Relaxed crystal structures

RbVCl3 (P63/mmc), relaxed in PBE:
{"group": "P6_3/mmc", "cell": {"a": 7.227, "c": 5.911}, "sites": [["Rb", "2c", "1/3", "2/3", 0.25], ["V", "2a", 0, 0, 0], ["Cl", "6h", 0.8416, 0.6832, 0.25]]}

RbVF3 (P63/mmc), relaxed in PBE:
{"group": "P6_3/mmc", "cell": {"a": 6.217, "c": 5.111}, "sites": [["Rb", "2c", "1/3", "2/3", 0.25], ["V", "2a", 0, 0, 0], ["F", "6h", 0.8471, 0.6942, 0.25]]}

VCl2 (P-3m1), relaxed in PBE:
{"group": "P-3m1", "cell": {"a": 3.533, "c": 6.887}, "sites": [["V", "1a", 0, 0, 0], ["Cl", "2d", "1/3", "2/3", 0.2038]]}

Rb3Mo2Cl9 (R3m), relaxed in PBE:
{"group": "R3m", "cell": {"a": 7.342, "c": 26.249}, "sites": [["Rb", "3a", 0, 0, 0.219], ["Rb", "3a", 0, 0, 0.4632], ["Rb", "3a", 0, 0, 0.6741], ["Mo", "3a", 0, 0, 0.0555], ["Mo", "3a", 0, 0, 0.9559], ["Cl", "9b", 0.1673, 0.8327, 0.006], ["Cl", "9b", 0.8448, 0.1552, 0.1084], ["Cl", "9b", 0.8416, 0.1584, 0.905]]}

Rb3Mo2Cl9 (R3m), relaxed in PBE:
{"group": "R3m", "cell": {"a": 7.238, "c": 28.081}, "sites": [["Rb", "3a", 0, 0, 0.219], ["Rb", "3a", 0, 0, 0.47], ["Rb", "3a", 0, 0, 0.677], ["Mo", "3a", 0, 0, 0.0688], ["Mo", "3a", 0, 0, 0.95], ["Cl", "9b", 0.1531, 0.8469, 0.0095], ["Cl", "9b", 0.8405, 0.1595, 0.1156], ["Cl", "9b", 0.8369, 0.1631, 0.9055]]}

RbVMoCl6 (P3m1), relaxed in PBE:
{"group": "P3m1", "cell": {"a": 7.337, "c": 5.875}, "sites": [["Rb", "1b", "1/3", "2/3", 0.25], ["V", "1a", 0, 0, -0.0265], ["Mo", "1a", 0, 0, 0.5075], ["Cl", "3d", 0.8495, 0.1505, 0.2413], ["Cl", "3d", 0.1588, 0.8412, 0.7435]]}

KVCl3 (P63/mmc), relaxed in PBE:
{"group": "P6_3/mmc", "cell": {"a": 7.086, "c": 5.869}, "sites": [["K", "2c", "1/3", "2/3", 0.25], ["V", "2a", 0, 0, 0], ["Cl", "6h", 0.8384, 0.6768, 0.25]]}

Rb3W2Cl9 (R3m), relaxed in PBE:
{"group": "R3m", "cell": {"a": 7.486, "c": 25.189}, "sites": [["Rb", "3a", 0, 0, 0.219], ["Rb", "3a", 0, 0, 0.4561], ["Rb", "3a", 0, 0, 0.6717], ["W", "3a", 0, 0, 0.0497], ["W", "3a", 0, 0, 0.9552], ["Cl", "9b", 0.1718, 0.8282, 0.0032], ["Cl", "9b", 0.846, 0.154, 0.1038], ["Cl", "9b", 0.8425, 0.1575, 0.9039]]}

RbVO2 (I-42d), relaxed in PBE:
{"group": "I-42d", "cell": {"a": 5.964, "c": 7.827}, "sites": [["V", "4a", 0, 0, 0], ["Rb", "4b", 0, 0, 0.5], ["O", "8d", 0.1049, 0.25, 0.125]]}

RbNiCl3 (Pm-3m), relaxed in PBE:
{"group": "Pm-3m", "cell": {"a": 4.868}, "sites": [["Rb", "1a", 0, 0, 0], ["Ni", "1b", 0.5, 0.5, 0.5], ["Cl", "3c", 0, 0.5, 0.5]]}
